Relaxed structures from a DFT study of these cases:
- a bilayer of MoSSe (S-Mo-Se from the bottom) on MoSSe (Se-Mo-S from the bottom) in AbA BcB stacking; sites lettered from the bottom, anions in capitals
- a bilayer of MoSSe (S-Mo-Se from the bottom) on MoSSe (Se-Mo-S from the bottom) midway between AbA BcB and AbA CaC stacking; sites lettered from the bottom, anions in capitals
- a bilayer of MoSSe (S-Mo-Se from the bottom) on MoSSe (Se-Mo-S from the bottom) in AbA AbA stacking; sites lettered from the bottom, anions in capitals
- a bilayer of MoSSe (S-Mo-Se from the bottom) on MoSSe (Se-Mo-S from the bottom) sliding from AbA BcB to AbA CaC stacking; sites lettered from the bottom, anions in capitals
- a bilayer of MoSSe (S-Mo-Se from the bottom) on MoSSe (Se-Mo-S from the bottom) with its upper layer shifted 1/6 of the cell's long diagonal from AbA AbA stacking; sites lettered from the bottom, anions in capitals
- a bilayer of MoSSe (S-Mo-Se from the bottom) on MoSSe (Se-Mo-S from the bottom) with its upper layer shifted 5/12 of the cell's long diagonal from AbA AbA stacking; sites lettered from the bottom, anions in capitals

They can include metastable forms, forms that only their symmetry keeps from distorting, and reference structures, such as a clean host or a free molecule. Many lattices were held, and may come from another functional.

A free-standing sheet (2 Mo, 2 S and 2 Se atoms), relaxed in r2SCAN+rVV10:
6
Lattice="2.802 -1.6178 0 2.802 1.6178 0 0 0 24" pbc="T T F"
Se 0 0 6.933
Mo 1.868 0 8.627
S 0 0 10.153
S 0 0 13.847
Mo 1.868 0 15.373
Se 0 0 17.067

A free-standing sheet (2 Mo, 2 S and 2 Se atoms), relaxed in r2SCAN+rVV10 with the layers' lateral shift held:
6
Lattice="2.802 -1.6178 0 2.802 1.6178 0 0 0 24" pbc="T T F"
Se 0.003 0 7.061
Mo 1.868 0 8.755
S 5.601 0 10.281
S 0.937 0 13.719
Mo 2.802 0 15.245
Se 0.931 0 16.939

A free-standing sheet (2 Mo, 2 S and 2 Se atoms), relaxed in r2SCAN+rVV10 with the layers' lateral shift held:
6
Lattice="2.802 -1.6178 0 2.802 1.6178 0 0 0 24" pbc="T T F"
Se 5.603 0 7.215
Mo 1.868 0 8.909
S 0.001 0 10.434
S 2.334 0 13.566
Mo 4.203 0 15.091
Se 2.336 0 16.785

A free-standing sheet (1 Mo, 1 S and 1 Se atoms), relaxed in r2SCAN+rVV10:
3
Lattice="2.7824 -1.6178 0 2.7824 1.6178 0 0 0 18" pbc="T T F"
S 5.564 0 7.386
Mo 1.856 0 8.916
Se 5.564 0 10.614

A free-standing sheet (1 Mo, 1 S and 1 Se atoms), relaxed in r2SCAN+rVV10:
3
Lattice="2.8217 -1.6178 0 2.8217 1.6178 0 0 0 18" pbc="T T F"
S 0.001 0 7.394
Mo 1.88 0 8.916
Se 0.001 0 10.606

A free-standing sheet (2 Mo, 2 S and 2 Se atoms), relaxed in rev-vdW-DF2:
6
Lattice="2.7953 -1.6139 0 2.7953 1.6139 0 0 0 24" pbc="T T F"
Se 0 0 6.94
Mo 1.864 0 8.653
S 0 0 10.191
S 0 0 13.809
Mo 1.864 0 15.347
Se 0 0 17.06

A free-standing sheet (2 Mo, 2 S and 2 Se atoms), relaxed in rev-vdW-DF2 with the layers' lateral shift held:
6
Lattice="2.7953 -1.6139 0 2.7953 1.6139 0 0 0 24" pbc="T T F"
Se 0.003 0 7.069
Mo 1.864 0 8.782
S 5.587 0 10.319
S 0.935 0 13.681
Mo 2.795 0 15.218
Se 0.929 0 16.931

A free-standing sheet (2 Mo, 2 S and 2 Se atoms), relaxed in rev-vdW-DF2 with the layers' lateral shift held:
6
Lattice="2.7953 -1.6139 0 2.7953 1.6139 0 0 0 24" pbc="T T F"
Se 5.589 0 7.229
Mo 1.864 0 8.941
S 0.002 0 10.479
S 2.328 0 13.521
Mo 4.193 0 15.059
Se 2.331 0 16.772

A free-standing sheet (1 Mo, 1 S and 1 Se atoms), relaxed in rev-vdW-DF2:
3
Lattice="2.7758 -1.6139 0 2.7758 1.6139 0 0 0 18" pbc="T T F"
S 5.551 0 7.371
Mo 1.852 0 8.912
Se 5.551 0 10.629

A free-standing sheet (1 Mo, 1 S and 1 Se atoms), relaxed in rev-vdW-DF2:
3
Lattice="2.8149 -1.6139 0 2.8149 1.6139 0 0 0 18" pbc="T T F"
S 0.001 0 7.379
Mo 1.875 0 8.912
Se 0.001 0 10.621

A free-standing sheet (2 Mo, 2 S and 2 Se atoms), relaxed in optB86b-vdW:
6
Lattice="2.7932 -1.6127 0 2.7932 1.6127 0 0 0 24" pbc="T T F"
Se 0 0 6.937
Mo 1.862 0 8.65
S 0 0 10.188
S 0 0 13.812
Mo 1.862 0 15.35
Se 0 0 17.063

A free-standing sheet (2 Mo, 2 S and 2 Se atoms), relaxed in optB86b-vdW with the layers' lateral shift held:
6
Lattice="2.7932 -1.6127 0 2.7932 1.6127 0 0 0 24" pbc="T T F"
Se 0.003 0 7.062
Mo 1.862 0 8.775
S 5.583 0 10.314
S 0.934 0 13.686
Mo 2.793 0 15.225
Se 0.928 0 16.938

A free-standing sheet (2 Mo, 2 S and 2 Se atoms), relaxed in optB86b-vdW:
6
Lattice="2.7932 -1.6127 0 2.7932 1.6127 0 0 0 24" pbc="T T F"
Se 0 0 7.252
Mo 1.862 0 8.964
S 0 0 10.503
S 1.862 0 13.497
Mo 3.724 0 15.035
Se 1.862 0 16.748

A free-standing sheet (2 Mo, 2 S and 2 Se atoms), relaxed in optB86b-vdW with the layers' lateral shift held:
6
Lattice="2.7932 -1.6127 0 2.7932 1.6127 0 0 0 24" pbc="T T F"
Se 5.585 0 7.219
Mo 1.862 0 8.932
S 0.002 0 10.47
S 2.326 0 13.53
Mo 4.19 0 15.068
Se 2.329 0 16.781

A free-standing sheet (2 Mo, 2 S and 2 Se atoms), relaxed in optB86b-vdW with the layers' lateral shift held:
6
Lattice="2.7932 -1.6127 0 2.7932 1.6127 0 0 0 24" pbc="T T F"
Se 0 0 7.193
Mo 1.862 0 8.906
S 0 0 10.444
S 2.794 0 13.556
Mo 4.655 0 15.094
Se 2.793 0 16.807

A free-standing sheet (1 Mo, 1 S and 1 Se atoms), relaxed in optB86b-vdW:
3
Lattice="2.7737 -1.6127 0 2.7737 1.6127 0 0 0 18" pbc="T T F"
S 5.546 0 7.371
Mo 1.851 0 8.912
Se 5.547 0 10.629

A free-standing sheet (1 Mo, 1 S and 1 Se atoms), relaxed in optB86b-vdW:
3
Lattice="2.8128 -1.6127 0 2.8128 1.6127 0 0 0 18" pbc="T T F"
S 0.001 0 7.379
Mo 1.874 0 8.912
Se 0.001 0 10.621

A free-standing sheet (2 Mo, 2 S and 2 Se atoms), relaxed in LDA:
6
Lattice="2.7553 -1.5908 0 2.7553 1.5908 0 0 0 24" pbc="T T F"
Se 0 0 6.963
Mo 1.837 0 8.66
S 0 0 10.183
S 0 0 13.817
Mo 1.837 0 15.34
Se 0 0 17.037

A free-standing sheet (2 Mo, 2 S and 2 Se atoms), relaxed in LDA with the layers' lateral shift held:
6
Lattice="2.7553 -1.5908 0 2.7553 1.5908 0 0 0 24" pbc="T T F"
Se 0.003 0 7.115
Mo 1.837 0 8.811
S 5.508 0 10.335
S 0.921 0 13.665
Mo 2.755 0 15.189
Se 0.916 0 16.885

A free-standing sheet (2 Mo, 2 S and 2 Se atoms), relaxed in LDA with the layers' lateral shift held:
6
Lattice="2.7553 -1.5908 0 2.7553 1.5908 0 0 0 24" pbc="T T F"
Se 5.509 0 7.319
Mo 1.837 0 9.015
S 0.002 0 10.539
S 2.295 0 13.461
Mo 4.133 0 14.985
Se 2.297 0 16.682

A free-standing sheet (1 Mo, 1 S and 1 Se atoms), relaxed in LDA:
3
Lattice="2.736 -1.5908 0 2.736 1.5908 0 0 0 18" pbc="T T F"
S 5.471 0 7.386
Mo 1.826 0 8.913
Se 5.471 0 10.614

A free-standing sheet (1 Mo, 1 S and 1 Se atoms), relaxed in LDA:
3
Lattice="2.7746 -1.5908 0 2.7746 1.5908 0 0 0 18" pbc="T T F"
S 0.001 0 7.395
Mo 1.848 0 8.913
Se 0.001 0 10.605

A free-standing sheet (2 Mo, 2 S and 2 Se atoms), relaxed in r2SCAN+rVV10 with the layers' lateral shift held:
6
Lattice="2.802 -1.6178 0 2.802 1.6178 0 0 0 24" pbc="T T F"
Se 2.802 1.614 7.135
Mo 1.868 0 8.829
S 2.802 -1.614 10.355
S 2.802 0.4 13.645
Mo 4.67 0.405 15.171
Se 2.802 0.408 16.865
